Relaxed structures from a DFT study of interstitial H near the interface of nitrided SiO2 on the polar faces of 4H-SiC

They can include metastable forms and reference structures, such as a clean host or a free molecule. Learned potentials proposed many of the starting structures, and made any amorphous part.

A periodic cell (C83H4N13O62Si122, charge -1), relaxed in r2SCAN:
284
Lattice="11.0972 0 0 -0.4268 11.089 0 -0.4669 -0.38 26.8402" pbc="T T T"
C 7.984 0.694 0.553
C 2.025 2.05 0.722
C 6.344 6.501 0.743
C 3.283 7.278 0.693
C 0.195 7.937 0.665
C 10.13 2.934 0.798
N 5.003 1.372 0.929
C 1.215 5.051 0.867
N 8.37 8.781 0.89
N 5.403 9.562 0.87
N 2.447 10.244 0.947
N 10.542 10.965 0.904
N 7.092 3.599 0.977
N 4.191 4.277 0.98
N 9.245 5.815 1.008
Si 9.726 1.131 1.309
Si 5.027 7.843 1.264
Si 1.988 8.542 1.32
Si 10.043 9.281 1.29
Si 7.101 10.004 1.254
Si 1.574 0.319 1.363
Si 6.681 1.895 1.351
Si 3.754 2.582 1.363
Si 0.762 3.326 1.425
Si 8.776 4.128 1.427
Si 5.84 4.771 1.433
Si 2.942 5.509 1.427
Si 8.045 7.068 1.398
Si 4.136 10.752 1.361
Si -0.163 6.243 1.453
C 9.681 1.131 3.217
C 6.707 1.853 3.246
C 4.992 7.768 3.192
C 1.987 8.493 3.225
C 10.122 9.236 3.21
C 7.126 10.025 3.188
C 1.575 0.375 3.255
C 3.71 2.588 3.263
C 0.743 3.331 3.295
C 8.828 4.084 3.299
C 5.853 4.825 3.304
C 2.879 5.56 3.297
C -0.123 6.285 3.312
C 7.977 7.054 3.278
C 4.139 10.73 3.251
Si 8.834 10.485 3.845
Si 6.274 0.138 3.879
Si 3.284 0.867 3.893
Si 0.297 1.603 3.887
Si 8.404 2.351 3.89
Si 5.424 3.087 3.9
Si 2.45 3.826 3.914
Si 10.544 4.56 3.92
Si 7.554 5.326 3.92
Si 4.581 6.061 3.903
Si 1.587 6.784 3.905
Si 9.687 7.535 3.902
Si 6.696 8.294 3.857
Si 3.707 9.001 3.858
Si 0.718 9.735 3.872
C 6.272 0.139 5.783
C 3.287 0.875 5.789
C 0.296 1.609 5.78
C 8.408 2.353 5.786
C 5.428 3.095 5.791
C 2.444 3.836 5.8
C 10.545 4.571 5.802
C 7.554 5.326 5.803
C 4.577 6.065 5.794
C 1.583 6.792 5.798
C 9.684 7.539 5.792
C 6.691 8.284 5.77
C 3.707 9.004 5.771
C 0.723 9.737 5.774
C 8.833 10.482 5.756
Si 1.577 0.372 6.399
Si 9.686 1.112 6.395
Si 6.703 1.862 6.417
Si 3.724 2.603 6.413
Si 0.731 3.338 6.409
Si 8.83 4.087 6.408
Si 5.848 4.827 6.422
Si 2.872 5.566 6.415
Si -0.132 6.307 6.411
Si 7.975 7.052 6.418
Si 4.991 7.786 6.417
Si 2.004 8.515 6.421
Si 10.113 9.26 6.411
Si 7.125 10.001 6.406
Si 4.137 10.73 6.412
C 1.58 0.373 8.282
C 9.685 1.112 8.276
C 6.702 1.87 8.309
C 3.728 2.611 8.293
C 0.731 3.345 8.291
C 8.823 4.097 8.282
C 5.844 4.829 8.312
C 2.873 5.57 8.296
C -0.137 6.316 8.289
C 7.977 7.053 8.313
C 4.988 7.785 8.311
C 2.001 8.519 8.321
C 10.114 9.267 8.307
C 7.123 10.002 8.302
C 4.135 10.734 8.311
Si -0.121 -0.097 8.938
Si 7.982 0.637 8.938
Si 4.993 1.374 8.943
Si 2.029 2.088 8.892
Si 10.089 2.846 8.872
Si 7.127 3.601 8.941
Si 1.159 5.104 8.896
Si 9.263 5.814 8.938
Si 6.268 6.555 8.949
Si 8.407 8.781 8.944
Si 5.416 9.503 8.95
Si 4.14 4.336 8.953
Si 3.284 7.288 8.96
Si 0.287 8.03 8.956
Si 2.426 10.244 8.957
C 10.081 2.849 10.722
C -0.114 -0.084 10.844
C 7.982 0.646 10.836
C 4.987 1.38 10.838
C 2.038 2.083 10.754
C 7.133 3.611 10.835
C 1.159 5.121 10.757
C 9.267 5.815 10.841
C 6.271 6.558 10.845
C 8.409 8.793 10.839
C 4.142 4.343 10.862
C 3.274 7.284 10.866
C 0.274 8.031 10.865
C 5.409 9.497 10.851
C 2.419 10.243 10.869
Si 0.726 3.349 11.164
Si 9.704 1.157 11.446
Si 8.86 4.079 11.45
Si 1.585 0.409 11.51
Si 6.694 1.886 11.452
Si 3.699 2.615 11.472
Si 5.861 4.836 11.491
Si 2.837 5.556 11.501
Si -0.126 6.292 11.504
Si 7.985 7.062 11.45
Si 4.981 7.765 11.502
Si 1.979 8.509 11.496
Si 10.112 9.295 11.488
Si 7.114 10.013 11.467
Si 4.136 10.741 11.471
C 0.726 3.349 12.888
C 9.719 1.189 13.343
C 6.678 1.902 13.319
C 7.993 7.078 13.313
C 3.682 2.63 13.379
C 8.896 4.07 13.367
C 5.901 4.851 13.405
C 2.815 5.523 13.436
C 4.961 7.74 13.421
C 1.961 8.504 13.377
C 10.105 9.332 13.395
C 7.103 10.027 13.354
C 4.134 10.731 13.36
C 1.587 0.437 13.496
C -0.135 6.273 13.459
Si 0.352 1.858 13.911
Si 8.4 2.379 13.936
Si 2.206 3.756 13.904
Si -0.381 4.404 13.921
Si 7.661 5.353 13.95
Si 3.676 9.002 13.937
Si 6.251 0.18 13.967
Si 3.329 0.906 14.016
Si 5.416 3.148 14.006
Si 9.669 7.605 13.986
Si 6.692 8.28 13.986
Si 8.797 10.574 13.963
Si 4.542 5.98 14.066
Si 1.56 6.756 14.11
Si 0.713 9.765 14.08
C 0.727 3.318 15.21
H 6.697 8.274 15.466
O 3.633 0.987 15.639
O 8.384 2.221 15.572
O 7.963 5.483 15.556
O 3.481 8.973 15.556
O 8.544 10.772 15.595
N 6.298 0.438 15.71
O 4.526 5.694 15.699
N 9.491 7.818 15.69
N 5.364 3.126 15.763
N 0.734 9.467 15.821
N 1.629 6.833 15.882
Si 7.92 0.791 16.223
Si 5.047 1.49 16.314
H 0.71 3.295 16.299
Si 2.129 8.474 16.313
Si 8.969 6.363 16.483
O 10.361 5.508 16.705
Si -0.629 8.826 16.713
Si 5.009 4.526 16.751
Si 0.605 6.308 17.224
O 6.124 5.214 17.692
O 0.038 7.753 17.736
O 7.926 0.934 17.797
O 3.917 3.959 17.849
O 8.169 6.859 17.761
O 2.606 8.479 17.83
O 9.77 9.763 17.829
O 4.882 1.54 17.924
O 1.165 5.733 18.642
Si 6.837 6.389 18.565
O 5.891 7.722 18.635
Si 3.988 2.621 18.779
O 0.262 0.716 18.864
O 2.494 2.052 18.988
H 9.185 4.868 19.092
Si 10.012 10.514 19.24
Si 7.627 0.43 19.303
O 6.044 10.381 19.284
O 2.065 10.491 19.34
Si 2.489 8.93 19.366
Si 1.71 0.796 19.591
Si 5.541 8.883 19.706
O 9.001 -0.219 19.809
O 7.297 5.898 20.004
O 3.961 8.894 20
Si 0.716 6.465 20.086
O 1.502 7.91 20.13
O 7.396 1.735 20.207
O 4.627 2.805 20.239
O 10.233 6.482 20.319
Si 8.872 5.417 20.465
O -0.362 9.846 20.565
O 8.949 3.828 21.084
O 6.231 8.473 21.093
O 1.437 0.882 21.201
Si 7.918 2.687 21.447
O 1.329 5.657 21.373
Si 5.117 2.566 21.761
Si 0.231 10.681 21.845
O 6.517 3.318 22.002
O 5.395 1.002 22.131
O 8.572 6.045 22.065
O 7.666 10.33 22.195
Si 6.631 9.136 22.488
O 8.589 1.745 22.596
O 10.56 0.035 22.816
O 3.959 3.047 22.77
O 1.293 9.903 22.8
Si 8.992 0.257 23.046
Si 1.342 5.762 22.974
Si 7.764 6.49 23.328
O 5.35 9.763 23.259
O 2.411 6.885 23.445
O 7.312 8.042 23.399
Si 5.301 0.185 23.523
O 1.843 4.35 23.563
O 6.401 5.631 23.635
O -0.041 6.123 23.719
O 3.754 0.177 23.923
Si 3.195 3.638 24.047
Si 2.055 10.325 24.172
O 8.653 -0.053 24.625
O 8.642 6.445 24.695
O 6.167 0.839 24.757
O 4.216 4.655 24.785
Si 5.339 5.825 24.811
O 4.621 7.287 24.752
Si 3.022 7.488 24.797
O 2.57 9.016 24.948
Si 10.129 6.029 25.036
O 1.524 0.104 25.142
O 2.655 2.519 25.094
O -0.05 2.123 25.216
O 8.279 2.341 25.358
Si 7.615 0.837 25.506
O 10.018 4.45 25.464
Si 1.431 1.629 25.681
Si 9.743 2.897 25.81
O 2.517 6.673 26.124
O -0.329 7.135 26.1
O 6.162 5.811 26.208
H 0.792 4.678 26.617

A periodic cell (C83H4N13O62Si122, net moment 1 μB), relaxed in r2SCAN:
284
Lattice="11.0972 0 0 -0.4268 11.089 0 -0.4669 -0.38 26.8402" pbc="T T T"
C 7.981 0.711 0.553
C 2.02 2.072 0.723
C 3.278 7.3 0.712
C 0.199 7.962 0.707
C 10.123 2.95 0.808
C 6.335 6.525 0.769
N 5 1.388 0.932
C 1.209 5.07 0.874
N 8.37 8.797 0.898
N 5.4 9.576 0.876
N 10.538 10.982 0.908
N 7.089 3.618 0.981
N 4.188 4.295 0.983
N 9.245 5.835 1.018
N 2.444 10.261 0.953
Si 9.723 1.146 1.317
Si 5.021 7.863 1.29
Si 1.987 8.563 1.347
Si 10.04 9.301 1.31
Si 7.098 10.018 1.263
Si 1.571 0.336 1.369
Si 6.676 1.913 1.359
Si 3.752 2.599 1.37
Si 0.757 3.344 1.434
Si 8.771 4.146 1.441
Si 5.836 4.787 1.446
Si 2.938 5.525 1.437
Si 8.043 7.087 1.414
Si 4.134 10.768 1.37
Si -0.164 6.261 1.48
C 9.679 1.143 3.222
C 4.989 7.782 3.207
C 1.987 8.508 3.242
C 10.12 9.25 3.222
C 7.124 10.038 3.193
C 1.573 0.388 3.258
C 6.705 1.866 3.25
C 3.708 2.6 3.267
C 0.741 3.344 3.301
C 8.826 4.098 3.308
C 5.851 4.837 3.312
C 2.877 5.573 3.304
C -0.124 6.296 3.329
C 7.975 7.067 3.288
C 4.138 10.743 3.257
Si 6.272 0.149 3.885
Si 3.283 0.878 3.898
Si 0.295 1.614 3.892
Si 8.402 2.362 3.896
Si 5.422 3.098 3.906
Si 2.449 3.837 3.92
Si 10.543 4.57 3.931
Si 7.552 5.338 3.929
Si 4.579 6.072 3.913
Si 1.587 6.796 3.917
Si 9.685 7.548 3.914
Si 6.695 8.307 3.867
Si 3.706 9.015 3.872
Si 0.717 9.749 3.883
Si 8.832 10.497 3.854
C 6.273 0.146 5.787
C 3.287 0.881 5.793
C 0.296 1.615 5.784
C 8.409 2.359 5.79
C 5.429 3.101 5.795
C 2.444 3.842 5.803
C 10.546 4.577 5.809
C 7.555 5.333 5.81
C 4.577 6.071 5.8
C 1.585 6.799 5.806
C 9.685 7.545 5.8
C 6.692 8.291 5.776
C 3.708 9.012 5.779
C 0.723 9.745 5.78
C 8.832 10.489 5.761
Si 1.578 0.379 6.402
Si 9.687 1.118 6.399
Si 6.704 1.867 6.421
Si 3.725 2.608 6.415
Si 0.733 3.342 6.413
Si 8.83 4.092 6.412
Si 5.849 4.832 6.426
Si 2.873 5.571 6.419
Si -0.131 6.312 6.415
Si 7.976 7.059 6.423
Si 4.992 7.792 6.422
Si 2.005 8.521 6.425
Si 10.114 9.267 6.416
Si 7.126 10.007 6.411
Si 4.139 10.737 6.416
C 1.582 0.373 8.283
C 9.688 1.112 8.28
C 6.705 1.87 8.311
C 3.731 2.611 8.294
C 0.734 3.343 8.294
C 8.826 4.096 8.285
C 5.847 4.829 8.315
C 2.877 5.569 8.298
C -0.135 6.316 8.292
C 7.979 7.053 8.317
C 4.992 7.786 8.314
C 2.005 8.52 8.324
C 10.117 9.268 8.311
C 7.126 10.002 8.307
C 4.14 10.735 8.313
Si -0.118 -0.098 8.94
Si 7.985 0.636 8.939
Si 4.997 1.375 8.942
Si 2.033 2.086 8.892
Si 10.091 2.845 8.873
Si 7.13 3.6 8.941
Si 1.162 5.102 8.892
Si 9.265 5.812 8.936
Si 6.271 6.554 8.949
Si 8.411 8.78 8.947
Si 4.144 4.334 8.95
Si 3.288 7.287 8.957
Si 0.29 8.03 8.954
Si 5.42 9.503 8.951
Si 2.43 10.245 8.953
C 10.085 2.842 10.723
C -0.109 -0.092 10.848
C 7.987 0.64 10.838
C 4.994 1.376 10.838
C 2.044 2.075 10.755
C 7.138 3.605 10.837
C 1.164 5.112 10.753
C 9.269 5.808 10.837
C 6.276 6.552 10.847
C 8.415 8.786 10.843
C 4.148 4.334 10.86
C 3.281 7.278 10.865
C 0.281 8.026 10.863
C 5.415 9.492 10.853
C 2.427 10.242 10.863
Si 0.731 3.341 11.157
Si 9.707 1.149 11.445
Si 6.7 1.881 11.45
Si 8.865 4.072 11.446
Si 7.99 7.054 11.448
Si 1.591 0.4 11.507
Si 3.705 2.607 11.468
Si 5.865 4.83 11.487
Si 2.845 5.545 11.487
Si -0.124 6.282 11.486
Si 4.987 7.759 11.499
Si 1.99 8.511 11.479
Si 10.119 9.286 11.489
Si 7.121 10.006 11.466
Si 4.143 10.737 11.466
C 0.734 3.332 12.881
C 9.724 1.172 13.344
C 6.686 1.893 13.319
C 8 7.062 13.314
C 3.689 2.618 13.379
C 8.902 4.058 13.367
C 5.903 4.839 13.403
C 2.827 5.506 13.427
C -0.127 6.258 13.433
C 4.97 7.73 13.423
C 1.98 8.508 13.359
C 10.115 9.313 13.405
C 7.113 10.015 13.355
C 4.141 10.726 13.355
C 1.594 0.418 13.504
Si 0.355 1.835 13.898
Si 8.409 2.366 13.937
Si 2.21 3.737 13.899
Si -0.374 4.387 13.911
Si 7.662 5.336 13.941
Si 3.695 9 13.932
Si 6.259 0.17 13.957
Si 3.336 0.896 14.017
Si 5.423 3.136 14.001
Si 1.572 6.761 14.024
Si 9.679 7.58 13.976
Si 6.702 8.269 13.986
Si 8.807 10.556 13.967
Si 4.551 5.971 14.063
Si 0.722 9.743 14.081
C 0.721 3.282 15.198
H 6.713 8.261 15.467
O 3.64 0.977 15.642
O 8.391 2.201 15.576
O 7.94 5.454 15.556
O 3.52 8.987 15.561
O 8.556 10.746 15.602
N 6.302 0.42 15.702
O 4.531 5.688 15.707
N 9.523 7.748 15.688
N 5.375 3.115 15.763
N 1.604 6.889 15.79
N 0.761 9.405 15.838
Si 7.925 0.765 16.208
Si 5.059 1.475 16.306
H 0.684 3.238 16.285
Si 2.184 8.472 16.316
Si 9.003 6.291 16.456
H 1.752 5.012 16.634
Si 5.008 4.506 16.745
O 10.348 5.392 16.706
Si -0.566 8.68 16.738
Si 0.697 6.073 17.192
O 6.112 5.193 17.724
O 0.109 7.566 17.705
O 7.915 0.884 17.787
O 3.913 3.937 17.842
O 8.233 6.758 17.773
O 2.644 8.385 17.837
O 4.905 1.526 17.922
O 9.831 9.602 17.869
Si 6.872 6.365 18.537
O 1.116 5.609 18.739
O 5.958 7.699 18.691
O 0.256 0.635 18.844
Si 3.981 2.591 18.759
O 2.499 1.98 18.946
Si 10.013 10.432 19.236
Si 7.619 0.381 19.285
O 2.06 10.411 19.329
O 6.001 10.362 19.329
Si 2.47 8.846 19.369
Si 1.713 0.729 19.557
Si 5.531 8.852 19.75
O 8.556 10.782 19.767
O 7.403 5.835 19.962
O 3.943 8.785 20.023
Si 0.638 6.409 20.077
O 1.417 7.86 20.111
O 7.433 1.725 20.157
O 4.597 2.805 20.229
O 10.093 6.286 20.168
O -0.385 9.806 20.595
Si 8.775 5.546 20.777
O 8.909 3.915 20.868
O 6.241 8.469 21.145
O 1.442 0.85 21.164
Si 7.91 2.725 21.35
O 1.141 5.696 21.447
Si 5.107 2.632 21.75
Si 0.211 10.684 21.843
O 6.53 3.397 21.896
O 5.421 1.092 22.166
O 7.602 10.446 22.172
O 8.544 6.13 22.256
O 8.638 1.864 22.52
Si 6.609 9.225 22.508
O 10.53 0.09 22.776
O 3.967 3.148 22.76
O 1.252 9.914 22.821
Si 8.971 0.355 23.013
Si 1.266 5.81 23.039
O 5.305 9.824 23.246
Si 5.271 0.249 23.54
Si 7.704 6.624 23.519
O 2.333 6.943 23.474
O 7.328 8.181 23.465
O 1.808 4.396 23.581
O 6.367 5.725 23.679
O -0.123 6.159 23.771
O 3.712 0.236 23.884
Si 3.166 3.682 24.049
Si 2.027 10.371 24.176
O 8.626 0.028 24.58
O 4.577 7.338 24.732
O 6.136 0.873 24.783
O 4.178 4.697 24.799
Si 5.276 5.876 24.849
O 8.602 6.547 24.843
Si 2.979 7.544 24.816
O 2.565 9.079 24.959
O 1.493 0.145 25.138
O 2.64 2.544 25.074
Si 10.095 6.068 25.123
O -0.063 2.176 25.216
O 8.257 2.38 25.36
Si 7.596 0.874 25.52
O 9.962 4.482 25.477
Si 1.413 1.668 25.688
Si 9.722 2.923 25.83
O 2.505 6.716 26.138
O -0.309 7.162 26.14
O 6.121 5.864 26.221
H 0.785 4.699 26.623

A periodic cell (C83H4N13O62Si122, charge +1), relaxed in r2SCAN:
284
Lattice="11.0972 0 0 -0.4268 11.089 0 -0.4669 -0.38 26.8402" pbc="T T T"
C 7.978 0.704 0.555
C 2.019 2.06 0.725
C 3.28 7.291 0.707
C 0.202 7.951 0.7
C 10.122 2.941 0.806
C 6.335 6.517 0.766
N 4.999 1.379 0.933
C 1.209 5.06 0.874
N 8.368 8.788 0.897
N 5.399 9.568 0.875
N 10.537 10.973 0.907
N 7.088 3.61 0.98
N 4.187 4.286 0.982
N 9.245 5.826 1.016
N 2.443 10.251 0.951
Si 9.722 1.137 1.317
Si 5.022 7.855 1.289
Si 1.987 8.553 1.342
Si 10.039 9.291 1.305
Si 7.097 10.009 1.262
Si 1.57 0.326 1.369
Si 6.674 1.905 1.36
Si 3.751 2.59 1.37
Si 0.757 3.334 1.434
Si 8.77 4.138 1.439
Si 5.836 4.778 1.443
Si 2.938 5.516 1.435
Si 8.043 7.078 1.412
Si 4.133 10.76 1.369
Si -0.164 6.252 1.476
C 9.677 1.135 3.223
C 4.988 7.774 3.208
C 1.986 8.499 3.24
C 10.119 9.241 3.22
C 7.123 10.03 3.194
C 1.572 0.38 3.26
C 6.704 1.858 3.252
C 3.707 2.593 3.268
C 0.739 3.335 3.302
C 8.825 4.09 3.308
C 5.85 4.83 3.311
C 2.876 5.565 3.304
C -0.125 6.289 3.328
C 7.974 7.059 3.288
C 4.136 10.735 3.258
Si 6.27 0.142 3.884
Si 3.281 0.871 3.897
Si 0.293 1.606 3.891
Si 8.401 2.355 3.895
Si 5.42 3.091 3.905
Si 2.447 3.83 3.919
Si 10.541 4.562 3.929
Si 7.551 5.33 3.927
Si 4.577 6.064 3.91
Si 1.585 6.788 3.914
Si 9.684 7.54 3.912
Si 6.694 8.299 3.865
Si 3.704 9.008 3.869
Si 0.715 9.74 3.88
Si 8.831 10.489 3.852
C 6.27 0.139 5.789
C 3.284 0.874 5.795
C 0.294 1.609 5.786
C 8.406 2.353 5.792
C 5.426 3.095 5.797
C 2.442 3.835 5.806
C 10.543 4.57 5.811
C 7.552 5.326 5.811
C 4.575 6.065 5.802
C 1.582 6.792 5.807
C 9.683 7.539 5.801
C 6.69 8.284 5.778
C 3.706 9.005 5.781
C 0.721 9.738 5.781
C 8.83 10.482 5.763
Si 1.576 0.372 6.4
Si 9.684 1.112 6.397
Si 6.701 1.861 6.419
Si 3.722 2.601 6.414
Si 0.73 3.336 6.411
Si 8.827 4.085 6.41
Si 5.846 4.825 6.423
Si 2.87 5.564 6.417
Si -0.134 6.305 6.412
Si 7.973 7.052 6.42
Si 4.989 7.786 6.418
Si 2.002 8.515 6.422
Si 10.111 9.26 6.412
Si 7.123 10 6.408
Si 4.136 10.731 6.414
C 1.579 0.368 8.287
C 9.684 1.107 8.282
C 6.701 1.865 8.315
C 3.727 2.605 8.299
C 0.73 3.338 8.299
C 8.822 4.091 8.289
C 5.843 4.823 8.318
C 2.872 5.564 8.302
C -0.139 6.311 8.295
C 7.976 7.047 8.32
C 4.988 7.78 8.317
C 2.001 8.514 8.327
C 10.113 9.263 8.313
C 7.122 9.997 8.309
C 4.135 10.73 8.318
Si -0.122 -0.102 8.936
Si 7.981 0.631 8.938
Si 4.993 1.369 8.942
Si 2.029 2.082 8.891
Si 10.088 2.84 8.871
Si 7.125 3.595 8.939
Si 4.14 4.328 8.947
Si 1.157 5.096 8.891
Si 9.261 5.807 8.933
Si 6.267 6.549 8.945
Si 0.286 8.025 8.948
Si 8.406 8.775 8.942
Si 5.416 9.498 8.948
Si 3.284 7.282 8.952
Si 2.425 10.24 8.952
C 10.081 2.839 10.727
C -0.114 -0.094 10.849
C 7.983 0.636 10.842
C 4.988 1.369 10.845
C 2.039 2.072 10.76
C 7.132 3.601 10.842
C 1.158 5.109 10.761
C 9.265 5.804 10.845
C 6.27 6.547 10.849
C 8.409 8.782 10.843
C 4.142 4.33 10.866
C 3.276 7.274 10.868
C 0.275 8.023 10.867
C 5.409 9.488 10.857
C 2.42 10.235 10.873
Si 0.725 3.336 11.16
Si 9.703 1.147 11.444
Si 6.695 1.875 11.45
Si 8.86 4.066 11.444
Si 7.984 7.052 11.442
Si 1.584 0.399 11.504
Si 3.7 2.601 11.468
Si 5.86 4.825 11.482
Si 2.841 5.543 11.476
Si -0.129 6.281 11.479
Si 4.984 7.756 11.493
Si 1.983 8.503 11.473
Si 10.111 9.286 11.478
Si 7.115 10.004 11.462
Si 4.137 10.73 11.468
C 0.728 3.331 12.889
C 9.721 1.175 13.35
C 6.679 1.887 13.324
C 7.991 7.06 13.314
C 3.684 2.614 13.386
C 8.896 4.054 13.373
C 5.898 4.833 13.411
C 2.82 5.508 13.434
C 4.965 7.724 13.429
C 1.969 8.496 13.375
C 10.107 9.315 13.399
C 7.106 10.012 13.356
C 4.132 10.715 13.368
C 1.588 0.418 13.513
C -0.138 6.26 13.464
Si 0.35 1.84 13.913
Si 8.401 2.36 13.943
Si 2.207 3.73 13.898
Si -0.382 4.38 13.914
Si 7.656 5.332 13.933
Si 3.69 8.99 13.935
Si 6.253 0.164 13.963
Si 3.331 0.891 14.024
Si 5.419 3.126 14.002
Si 4.553 5.965 14.049
Si 1.562 6.751 13.992
Si 9.662 7.591 13.963
Si 6.697 8.269 13.984
Si 8.798 10.56 13.96
Si 0.711 9.747 14.061
C 0.732 3.31 15.214
H 6.707 8.255 15.467
O 8.386 2.191 15.585
O 7.932 5.455 15.555
O 3.492 8.925 15.57
O 8.556 10.736 15.601
N 6.298 0.411 15.709
O 3.636 0.967 15.652
O 4.457 5.666 15.714
N 9.504 7.771 15.683
N 5.372 3.108 15.767
N 0.735 9.377 15.818
N 1.738 6.73 15.947
H 2.625 6.213 16.073
Si 7.922 0.754 16.216
Si 5.056 1.466 16.315
H 0.717 3.276 16.304
Si 8.947 6.332 16.447
Si 2.147 8.516 16.353
O 10.325 5.449 16.742
Si 10.45 8.782 16.711
Si 5.004 4.487 16.75
Si 0.545 6.226 17.286
O 6.108 5.205 17.701
O 0.052 7.697 17.717
O 7.911 0.865 17.794
O 3.903 3.939 17.848
O 8.2 6.805 17.766
O 9.768 9.693 17.848
O 4.901 1.528 17.929
O 2.607 8.435 17.866
Si 6.854 6.368 18.545
O 1.149 5.644 18.667
O 5.926 7.684 18.714
O 0.269 0.659 18.842
Si 3.988 2.594 18.778
O 2.503 1.996 18.977
Si 10.002 10.479 19.246
Si 7.609 0.389 19.302
O 6.008 10.35 19.346
Si 2.464 8.87 19.416
O 2.061 10.431 19.387
Si 1.707 0.753 19.593
O 8.987 -0.259 19.804
Si 5.528 8.848 19.778
O 7.428 5.81 19.937
O 3.938 8.785 20.047
O 10.132 6.225 20.133
Si 0.67 6.378 20.098
O 1.419 7.837 20.113
O 7.411 1.743 20.154
O 4.617 2.82 20.235
O -0.379 9.814 20.575
Si 8.788 5.527 20.776
O 8.918 3.902 20.884
O 1.404 0.873 21.19
O 6.238 8.447 21.162
Si 7.91 2.716 21.364
O 1.186 5.645 21.434
Si 5.117 2.627 21.762
O 6.538 3.396 21.916
Si 0.2 10.678 21.852
O 5.429 1.083 22.163
O 8.556 6.162 22.228
O 7.583 10.436 22.172
O 8.645 1.843 22.515
Si 6.6 9.213 22.527
O 10.513 0.047 22.788
O 3.968 3.133 22.762
O 1.258 9.905 22.804
Si 8.958 0.333 23.022
Si 1.286 5.781 23.044
O 5.292 9.814 23.252
Si 5.268 0.244 23.542
Si 7.716 6.62 23.513
O 2.34 6.927 23.461
O 7.329 8.176 23.48
O 1.82 4.373 23.591
O 6.386 5.712 23.671
O -0.115 6.134 23.749
O 3.705 0.235 23.869
Si 3.18 3.661 24.064
Si 2.03 10.362 24.168
O 8.61 0.009 24.584
O 4.586 7.321 24.706
O 6.13 0.87 24.784
O 4.198 4.68 24.798
Si 5.292 5.864 24.842
O 8.622 6.534 24.826
Si 2.99 7.531 24.806
O 2.574 9.067 24.94
O 1.493 0.131 25.13
O 2.65 2.524 25.084
Si 10.111 6.052 25.115
O -0.06 2.162 25.214
O 8.261 2.367 25.355
Si 7.589 0.867 25.525
O 9.972 4.468 25.47
Si 1.415 1.652 25.69
Si 9.726 2.91 25.828
O 2.52 6.707 26.13
O -0.297 7.147 26.131
O 6.13 5.867 26.216
H 0.786 4.686 26.623
